Relaxed structures: R-3m GaGeTe(0001) on Pm-3m BaSnO3(100)

6 cells of GaGeTe(0001) on 5 of BaSnO3(100), with [1-210] along [010]; the film is strained by +1.7% and −2.1% in the plane and +0.3% along its normal. The learned potential PET-MAD placed the film on the substrate, for up to three pairs of terminations. DFT then relaxed up to 6 Å on each side of the interface, with the rest of the substrate held and the rest of the film rigid, and the same atoms of each slab alone.

The interface (25 Ba, 24 Ga, 24 Ge, 75 O, 25 Sn and 24 Te atoms), relaxed in r2SCAN+rVV10:
197
Lattice="4.1233 0 0 0 20.6164 0 0 0 56" pbc="T T F"
O 2.059 2.06 7.165
O 2.059 6.183 7.165
O 2.059 10.307 7.165
O 2.059 14.43 7.165
O 2.059 18.553 7.165
Ba 0.001 -0.001 7.289
Ba 0.001 4.122 7.289
Ba 0.001 8.245 7.289
Ba 0.001 12.369 7.289
Ba 0.001 16.492 7.289
O 2.062 -0.002 9.225
O 0 2.06 9.225
Sn 2.061 2.059 9.204
O 2.062 4.122 9.225
O 0 6.183 9.225
Sn 2.061 6.183 9.204
O 2.062 8.245 9.225
O 0 10.307 9.225
Sn 2.061 10.306 9.204
O 2.062 12.368 9.225
O 0 14.43 9.225
Sn 2.061 14.429 9.204
O 2.062 16.491 9.225
O 0 18.553 9.225
Sn 2.061 18.552 9.204
O 2.061 2.062 11.274
Ba 4.121 4.12 11.303
O 2.061 6.185 11.274
Ba 4.121 8.244 11.303
O 2.061 10.309 11.274
Ba 4.121 12.367 11.303
O 2.061 14.432 11.274
Ba 4.121 16.49 11.303
O 2.061 18.555 11.274
Ba 4.121 20.614 11.303
O 2.062 0 13.338
O 0 2.062 13.338
Sn 2.062 2.062 13.338
O 2.062 4.123 13.338
O 0 6.185 13.338
Sn 2.062 6.185 13.338
O 2.062 8.246 13.338
O 0 10.308 13.338
Sn 2.062 10.308 13.338
O 2.062 12.37 13.338
O 0 14.431 13.338
Sn 2.062 14.431 13.338
O 2.062 16.493 13.338
O 0 18.555 13.338
Sn 2.062 18.555 13.338
Ba 0 0 15.399
O 2.062 2.062 15.399
Ba 0 4.123 15.399
O 2.062 6.185 15.399
Ba 0 8.246 15.399
O 2.062 10.308 15.399
Ba 0 12.37 15.399
O 2.062 14.431 15.399
Ba 0 16.493 15.399
O 2.062 18.555 15.399
O 2.062 0 17.461
O 0 2.062 17.461
Sn 2.062 2.062 17.461
O 2.062 4.123 17.461
O 0 6.185 17.461
Sn 2.062 6.185 17.461
O 2.062 8.246 17.461
O 0 10.308 17.461
Sn 2.062 10.308 17.461
O 2.062 12.37 17.461
O 0 14.431 17.461
Sn 2.062 14.431 17.461
O 2.062 16.493 17.461
O 0 18.555 17.461
Sn 2.062 18.555 17.461
Ba 0 0 19.523
O 2.062 2.062 19.523
Ba 0 4.123 19.523
O 2.062 6.185 19.523
Ba 0 8.246 19.523
O 2.062 10.308 19.523
Ba 0 12.37 19.523
O 2.062 14.431 19.523
Ba 0 16.493 19.523
O 2.062 18.555 19.523
O 0 2.061 21.581
Sn 2.062 2.056 21.571
O 2.062 4.124 21.592
O 0 6.187 21.582
Sn 2.062 6.191 21.572
O 2.061 8.252 21.583
O 0 10.302 21.599
Sn 2.061 10.307 21.585
O 2.062 12.363 21.585
O 0 14.432 21.564
Sn 2.062 14.432 21.565
O 2.062 16.501 21.585
Sn 2.061 18.556 21.585
O 4.123 18.561 21.599
O 2.061 20.612 21.582
O 2.062 2.02 23.626
O 2.062 6.226 23.628
O 2.064 14.434 23.6
Ba 0 4.124 23.654
Ba 4.122 8.263 23.697
O 2.06 10.298 23.668
Ba 0 12.362 23.677
Ba 0 16.503 23.677
O 2.06 18.567 23.668
Ba 4.122 20.599 23.696
Sn 2.062 2.066 25.633
O 2.064 4.122 25.565
Sn 2.062 6.181 25.637
O 0.003 14.432 25.575
Sn 2.064 14.433 25.605
O 2.059 0.015 25.744
O 0 2.096 25.693
O 0 6.153 25.691
O 2.059 8.234 25.74
Sn 2.059 10.317 25.703
O 4.12 10.309 25.727
O 2.062 12.394 25.687
O 2.062 16.472 25.692
Sn 2.059 18.548 25.704
O 4.12 18.555 25.718
Te 4.049 0.738 28.823
Te 4.049 7.598 28.842
Te 1.983 4.176 28.907
Te 1.988 10.984 28.877
Te 4.04 14.472 28.862
Te 1.989 17.949 28.895
Ga 1.987 1.825 30.125
Ga 4.045 5.302 30.143
Ga 1.988 8.658 30.141
Ga 4.046 12.148 30.102
Ga 1.983 15.589 30.125
Ga 4.049 19.089 30.136
Ge 4.048 12.13 32.546
Ge 1.985 1.828 32.554
Ge 4.047 5.268 32.564
Ge 1.985 8.698 32.564
Ge 1.984 15.578 32.558
Ge 4.047 19.009 32.562
Ge 4.047 2.95 33.36
Ge 1.985 6.386 33.36
Ge 4.047 9.822 33.36
Ge 1.985 13.258 33.36
Ge 4.047 16.694 33.36
Ge 1.985 20.13 33.36
Ga 4.047 2.95 35.785
Ga 1.986 6.386 35.785
Ga 4.047 9.822 35.785
Ga 1.986 13.258 35.785
Ga 4.047 16.694 35.785
Ga 1.986 20.13 35.785
Te 4.046 0.635 37.051
Te 1.985 4.071 37.051
Te 4.046 7.507 37.051
Te 1.985 10.943 37.051
Te 4.046 14.379 37.051
Te 1.985 17.815 37.051
Te 4.049 3.002 40.633
Te 1.987 6.439 40.633
Te 4.049 9.875 40.633
Te 1.987 13.311 40.633
Te 4.049 16.747 40.633
Te 1.987 20.183 40.633
Ga 4.049 0.687 41.898
Ga 1.987 4.123 41.898
Ga 4.049 7.559 41.898
Ga 1.987 10.995 41.898
Ga 4.049 14.431 41.898
Ga 1.987 17.867 41.898
Ge 4.048 0.684 44.323
Ge 1.986 4.12 44.323
Ge 4.048 7.556 44.323
Ge 1.986 10.992 44.323
Ge 4.048 14.428 44.323
Ge 1.986 17.864 44.323
Ge 1.985 1.803 45.138
Ge 4.047 5.239 45.138
Ge 1.985 8.675 45.138
Ge 4.047 12.111 45.138
Ge 1.985 15.548 45.138
Ge 4.047 18.984 45.138
Ga 1.99 1.779 47.561
Ga 4.051 5.215 47.561
Ga 1.99 8.651 47.561
Ga 4.051 12.087 47.561
Ga 1.99 15.523 47.561
Ga 4.051 18.959 47.561
Te 4.051 2.897 48.821
Te 1.99 6.332 48.821
Te 4.051 9.769 48.821
Te 1.99 13.205 48.821
Te 4.051 16.641 48.821
Te 1.99 20.077 48.821

The strained slab of R-3m GaGeTe(0001) alone (24 Ga, 24 Ge and 24 Te atoms), relaxed in r2SCAN+rVV10:
72
Lattice="4.1233 0 0 0 20.6164 0 0 0 33.6" pbc="T T F"
Te 4.044 0.729 6.826
Te 1.982 4.165 6.825
Te 4.044 7.6 6.824
Te 1.983 11.034 6.825
Te 4.044 14.471 6.825
Te 1.983 17.908 6.826
Ga 1.982 1.845 8.088
Ga 4.044 5.281 8.088
Ga 1.983 8.715 8.088
Ga 4.044 12.151 8.088
Ga 1.983 15.587 8.088
Ga 4.045 19.025 8.088
Ge 1.98 1.819 10.516
Ge 4.042 5.255 10.516
Ge 1.98 8.691 10.516
Ge 4.042 12.127 10.515
Ge 1.98 15.563 10.515
Ge 4.042 19 10.516
Ge 4.042 2.94 11.319
Ge 1.98 6.376 11.319
Ge 4.042 9.812 11.319
Ge 1.98 13.248 11.319
Ge 4.042 16.684 11.319
Ge 1.98 20.121 11.319
Ga 4.042 2.94 13.745
Ga 1.981 6.376 13.745
Ga 4.042 9.812 13.745
Ga 1.981 13.249 13.745
Ga 4.042 16.685 13.745
Ga 1.981 20.121 13.745
Te 4.041 0.625 15.01
Te 1.98 4.062 15.01
Te 4.041 7.498 15.01
Te 1.98 10.934 15.01
Te 4.041 14.37 15.01
Te 1.98 17.806 15.01
Te 4.044 2.993 18.592
Te 1.982 6.429 18.592
Te 4.044 9.865 18.592
Te 1.982 13.301 18.592
Te 4.044 16.737 18.592
Te 1.982 20.173 18.592
Ga 4.044 0.678 19.857
Ga 1.982 4.114 19.857
Ga 4.044 7.55 19.857
Ga 1.982 10.986 19.857
Ga 4.044 14.422 19.857
Ga 1.982 17.858 19.857
Ge 4.043 0.675 22.282
Ge 1.981 4.111 22.282
Ge 4.043 7.547 22.282
Ge 1.981 10.983 22.282
Ge 4.043 14.419 22.282
Ge 1.981 17.855 22.282
Ge 1.98 1.794 23.097
Ge 4.042 5.23 23.097
Ge 1.98 8.666 23.097
Ge 4.042 12.102 23.097
Ge 1.98 15.538 23.097
Ge 4.042 18.974 23.097
Ga 1.984 1.769 25.52
Ga 4.046 5.205 25.52
Ga 1.984 8.641 25.52
Ga 4.046 12.077 25.52
Ga 1.984 15.513 25.52
Ga 4.046 18.949 25.52
Te 4.046 2.887 26.78
Te 1.985 6.323 26.78
Te 4.046 9.759 26.78
Te 1.985 13.195 26.78
Te 4.046 16.631 26.78
Te 1.985 20.067 26.78

The interface (25 Ba, 24 Ga, 24 Ge, 75 O, 25 Sn and 24 Te atoms), relaxed in r2SCAN+rVV10:
197
Lattice="4.1233 0 0 0 20.6164 0 0 0 56" pbc="T T F"
O 2.064 -0.002 7.078
Sn 2.06 2.06 7.096
O 4.122 2.059 7.078
O 2.064 4.122 7.078
Sn 2.06 6.184 7.096
O 4.122 6.182 7.078
O 2.064 8.245 7.078
Sn 2.06 10.307 7.096
O 4.122 10.306 7.078
O 2.064 12.368 7.078
Sn 2.06 14.43 7.096
O 4.122 14.429 7.078
O 2.064 16.491 7.078
Sn 2.06 18.553 7.096
O 4.122 18.552 7.078
O 2.062 2.061 9.122
Ba 4.122 4.12 9.069
O 2.062 6.184 9.122
Ba 4.122 8.243 9.069
O 2.062 10.307 9.122
Ba 4.122 12.366 9.069
O 2.062 14.43 9.122
Ba 4.122 16.49 9.069
O 2.062 18.554 9.122
Ba 4.122 20.613 9.069
O 2.064 -0.002 11.179
O 0.001 2.061 11.178
Sn 2.062 2.06 11.184
O 2.064 4.122 11.179
O 0.001 6.184 11.178
Sn 2.062 6.183 11.184
O 2.064 8.245 11.179
O 0.001 10.308 11.178
Sn 2.062 10.306 11.184
O 2.064 12.368 11.179
O 0.001 14.431 11.178
Sn 2.062 14.43 11.184
O 2.064 16.491 11.179
O 0.001 18.554 11.178
Sn 2.062 18.553 11.184
Ba 0 0 13.239
O 2.062 2.062 13.239
Ba 0 4.123 13.239
O 2.062 6.185 13.239
Ba 0 8.246 13.239
O 2.062 10.308 13.239
Ba 0 12.37 13.239
O 2.062 14.431 13.239
Ba 0 16.493 13.239
O 2.062 18.555 13.239
O 2.062 0 15.301
O 0 2.062 15.301
Sn 2.062 2.062 15.301
O 2.062 4.123 15.301
O 0 6.185 15.301
Sn 2.062 6.185 15.301
O 2.062 8.246 15.301
O 0 10.308 15.301
Sn 2.062 10.308 15.301
O 2.062 12.37 15.301
O 0 14.431 15.301
Sn 2.062 14.431 15.301
O 2.062 16.493 15.301
O 0 18.555 15.301
Sn 2.062 18.555 15.301
Ba 0 0 17.362
O 2.062 2.062 17.362
Ba 0 4.123 17.362
O 2.062 6.185 17.362
Ba 0 8.246 17.362
O 2.062 10.308 17.362
Ba 0 12.37 17.362
O 2.062 14.431 17.362
Ba 0 16.493 17.362
O 2.062 18.555 17.362
O 2.062 0 19.424
O 0 2.062 19.424
Sn 2.062 2.062 19.424
O 2.062 4.123 19.424
O 0 6.185 19.424
Sn 2.062 6.185 19.424
O 2.062 8.246 19.424
O 0 10.308 19.424
Sn 2.062 10.308 19.424
O 2.062 12.37 19.424
O 0 14.431 19.424
Sn 2.062 14.431 19.424
O 2.062 16.493 19.424
O 0 18.555 19.424
Sn 2.062 18.555 19.424
Ba 4.123 0.001 21.459
O 2.063 2.061 21.483
Ba 0.001 4.124 21.459
O 2.062 6.185 21.482
Ba 4.122 8.247 21.459
O 2.059 10.315 21.484
Ba 0 12.371 21.462
O 2.065 14.432 21.487
Ba 4.123 16.493 21.462
O 2.058 18.551 21.484
O 2.057 0 23.525
O 0.002 2.061 23.527
O 2.066 4.124 23.526
O 0.001 6.185 23.526
O 2.057 8.249 23.52
O 4.118 10.317 23.529
O 2.063 12.373 23.541
O 0.005 14.433 23.539
O 2.062 16.493 23.54
O 4.117 18.55 23.53
Sn 2.063 2.063 23.557
Sn 2.062 6.185 23.556
Sn 2.057 10.311 23.558
Sn 2.067 14.432 23.563
Sn 2.056 18.554 23.558
Ba 4.112 -0.001 25.448
Ba 4.111 8.247 25.443
Ba 0.013 4.121 25.457
Ba 0.009 12.373 25.472
Ba 0 16.489 25.471
O 2.068 2.065 25.596
O 2.064 6.187 25.595
O 2.049 10.305 25.598
O 2.076 14.435 25.605
O 2.047 18.562 25.598
Te 2.82 11.131 28.944
Te 0.77 14.563 28.942
Te 2.826 17.993 28.929
Te 0.786 0.816 28.995
Te 2.803 4.249 28.978
Te 0.791 7.689 29.006
Ga 2.849 1.933 30.241
Ga 0.739 5.365 30.242
Ga 2.856 8.831 30.24
Ga 0.75 12.247 30.225
Ga 2.841 15.677 30.22
Ga 0.757 19.086 30.222
Ge 2.829 1.913 32.664
Ge 0.767 5.348 32.665
Ge 2.829 8.79 32.664
Ge 0.769 12.224 32.656
Ge 2.826 15.658 32.651
Ge 0.769 19.091 32.653
Ge 0.767 3.035 33.461
Ge 2.829 6.471 33.461
Ge 0.767 9.907 33.461
Ge 2.829 13.343 33.461
Ge 0.767 16.779 33.461
Ge 2.829 20.215 33.461
Ga 0.768 3.035 35.887
Ga 2.83 6.471 35.887
Ga 0.768 9.907 35.887
Ga 2.83 13.344 35.887
Ga 0.768 16.779 35.887
Ga 2.83 20.216 35.887
Te 0.767 0.72 37.153
Te 2.829 4.157 37.153
Te 0.767 7.593 37.153
Te 2.829 11.029 37.153
Te 0.767 14.465 37.153
Te 2.829 17.901 37.153
Te 0.77 3.088 40.734
Te 2.831 6.524 40.734
Te 0.77 9.96 40.734
Te 2.831 13.396 40.734
Te 0.77 16.832 40.734
Te 2.831 20.268 40.734
Ga 0.77 0.772 41.999
Ga 2.831 4.209 41.999
Ga 0.77 7.645 41.999
Ga 2.831 11.081 41.999
Ga 0.77 14.517 41.999
Ga 2.831 17.953 41.999
Ge 0.768 0.769 44.424
Ge 2.83 4.205 44.424
Ge 0.768 7.642 44.424
Ge 2.83 11.078 44.424
Ge 0.768 14.514 44.424
Ge 2.83 17.95 44.424
Ge 2.829 1.889 45.239
Ge 0.768 5.325 45.239
Ge 2.829 8.761 45.239
Ge 0.768 12.197 45.239
Ge 2.829 15.633 45.239
Ge 0.768 19.069 45.239
Ga 2.833 1.864 47.662
Ga 0.772 5.3 47.662
Ga 2.833 8.736 47.662
Ga 0.772 12.172 47.662
Ga 2.833 15.608 47.662
Ga 0.772 19.044 47.662
Te 0.772 2.982 48.922
Te 2.834 6.418 48.922
Te 0.772 9.854 48.922
Te 2.834 13.29 48.922
Te 0.772 16.726 48.922
Te 2.834 20.162 48.922
